Relaxed surfaces of ZrZn5 (F-43m)

Miller indices refer to the conventional cell with roughly a = 7.1 Å. A slab's termination, or an adsorbate's site, needn't be the most stable one. Unless it was free, the lattice is the bulk crystal's, which may come from another functional.

A (111) slab (20 Zn and 4 Zr atoms), relaxed in r2SCAN with the first 8 atoms held:
24
Lattice="5.1037 0 0 -2.5519 4.4199 0 0 0 30.102" pbc="T T F"
Zn 2.552 1.473 12.2
Zr 0 2.947 12.709
Zn 1.286 0.742 14.268
Zn 3.818 0.742 14.268
Zn 2.552 2.935 14.268
Zn 0 2.947 15.834
Zn 0 0 16.367
Zr 2.552 1.473 16.876
Zn 2.552 1.473 7.813
Zn 0 2.947 7.764
Zr 0 0 8.322
Zn -1.259 2.22 10.067
Zn 1.259 2.22 10.067
Zn 0 4.4 10.067
Zn 0 0 11.366
Zn 0 1.46 18.487
Zn -1.288 3.69 18.487
Zn 1.288 3.69 18.487
Zn 2.552 1.473 19.939
Zn 0 2.947 20.585
Zr 0 0 21.267
Zn 2.552 0.031 22.673
Zn 1.302 2.195 22.673
Zn 3.801 2.195 22.673

A (110) slab (50 Zn and 10 Zr atoms), relaxed in r2SCAN with the first 16 atoms held:
60
Lattice="7.2177 0 0 0 10.2074 0 0 0 27.7788" pbc="T T F"
Zn 2.7 0 12.604
Zn 6.309 2.552 12.623
Zn 2.7 5.104 12.604
Zn 6.309 7.656 12.623
Zr 0 0 13.889
Zn 4.518 1.286 13.889
Zn 1.804 2.552 13.889
Zn 4.518 3.818 13.889
Zr 0 5.104 13.889
Zn 4.518 6.389 13.889
Zn 1.804 7.656 13.889
Zn 4.518 8.922 13.889
Zn 2.7 0 15.175
Zn 6.309 2.552 15.156
Zn 2.7 5.104 15.175
Zn 6.309 7.656 15.156
Zn 4.434 5.087 7.643
Zn 7.135 6.114 7.961
Zn 4.899 7.429 8.04
Zn 1.71 4.285 8.061
Zn 3.939 2.744 8.362
Zn 2.376 6.835 8.354
Zn 6.156 1.19 8.689
Zn 1.472 2.035 9.037
Zn 4.543 9.635 9.069
Zr 7.204 8.678 9.183
Zr 6.331 3.794 9.579
Zn 2.325 10.074 10.018
Zn 3.475 4.777 10.12
Zn 5.963 6.528 10.284
Zn 1.161 6.047 10.66
Zn 0.243 1.056 10.998
Zr 4.057 1.959 11.015
Zr 3.553 7.661 11.058
Zn 1.331 3.424 11.391
Zn 5.515 9.724 11.537
Zn 1.05 8.639 11.674
Zn 5.187 4.931 11.889
Zn 5.187 0.172 15.89
Zn 1.05 6.672 16.105
Zn 5.515 5.588 16.242
Zn 1.331 1.68 16.387
Zr 3.553 7.65 16.721
Zr 4.057 3.145 16.764
Zn 0.243 4.048 16.781
Zn 1.161 9.264 17.119
Zn 5.963 8.783 17.495
Zn 3.475 0.327 17.659
Zn 2.325 5.238 17.761
Zr 6.331 1.31 18.2
Zr 7.204 6.633 18.596
Zn 1.472 3.069 18.742
Zn 4.543 5.676 18.71
Zn 6.156 3.913 19.09
Zn 3.939 2.359 19.417
Zn 2.376 8.476 19.424
Zn 1.71 0.819 19.717
Zn 4.899 7.882 19.739
Zn 7.135 9.197 19.818
Zn 4.434 0.017 20.136

A (211) slab (35 Zn and 7 Zr atoms), relaxed in r2SCAN with the first 14 atoms held:
42
Lattice="5.1037 0 0 0 12.5015 0 0 0 25.3132" pbc="T T F"
Zn 1.286 10.943 11.178
Zn 3.818 10.943 11.178
Zn 0 1.042 11.92
Zn 2.552 2.608 11.931
Zr 0 4.167 11.92
Zn 0 8.843 11.92
Zn 1.266 6.776 12.651
Zn 3.838 6.776 12.651
Zr 2.552 0 13.393
Zn 2.552 4.676 13.393
Zn 2.552 9.376 13.393
Zn 0 10.943 13.405
Zn 1.286 2.608 14.124
Zn 3.818 2.608 14.124
Zn 0 2.028 7.419
Zr 2.552 3.621 7.728
Zn 2.552 0.748 7.828
Zn 1.363 6.311 8.421
Zn 3.741 6.311 8.421
Zn 0 4.272 8.642
Zn 2.552 10.659 8.688
Zr 0 12.071 8.854
Zn 0 9.207 9.124
Zn 1.21 2.307 9.829
Zn 3.894 2.307 9.829
Zr 2.552 8.293 10.332
Zn 2.552 0.324 10.409
Zn 0 6.794 10.431
Zn 2.552 5.198 10.661
Zn 0 5.395 14.679
Zn 0 0.544 14.845
Zn 2.552 6.916 14.842
Zr 0 8.541 15.072
Zn 1.295 11.054 15.754
Zn 3.808 11.054 15.754
Zn 2.552 1.235 16.09
Zr 2.552 4.168 16.362
Zn 2.552 8.979 16.384
Zn 0 2.483 16.57
Zn 1.255 6.788 17.026
Zn 3.849 6.788 17.026
Zn 0 4.749 17.503

A (311) slab (25 Zn and 5 Zr atoms), relaxed in r2SCAN with the first 11 atoms held:
30
Lattice="5.1037 0 0 -2.5519 8.4636 0 0 0 25.0672" pbc="T T F"
Zn 2.552 5.374 11.038
Zr 2.552 0.769 11.852
Zn 1.286 3.465 12.118
Zn 3.818 3.465 12.118
Zn 2.552 7.7 12.135
Zn 0 6.155 12.397
Zn 0 1.527 13.215
Zr 2.552 5.386 14.029
Zn 0 3.853 14.311
Zn -1.286 8.082 14.294
Zn 1.286 8.082 14.294
Zn 0 4.445 6.875
Zn 2.552 3.017 7.328
Zn 0 6.989 7.85
Zr 2.552 5.656 8.052
Zn 1.28 0.877 8.34
Zn 3.824 0.877 8.34
Zr 0 4.454 9.592
Zn 2.552 2.936 9.853
Zn -1.226 7.28 10.04
Zn 1.226 7.28 10.04
Zn 0 1.539 10.545
Zn 2.552 2.277 14.443
Zn 0 6.187 15.426
Zr 0 1.609 16.288
Zn 2.552 7.14 16.445
Zn -1.284 4.315 16.561
Zn 1.284 4.315 16.561
Zn 2.552 0.006 16.686
Zn 2.552 2.373 17.296
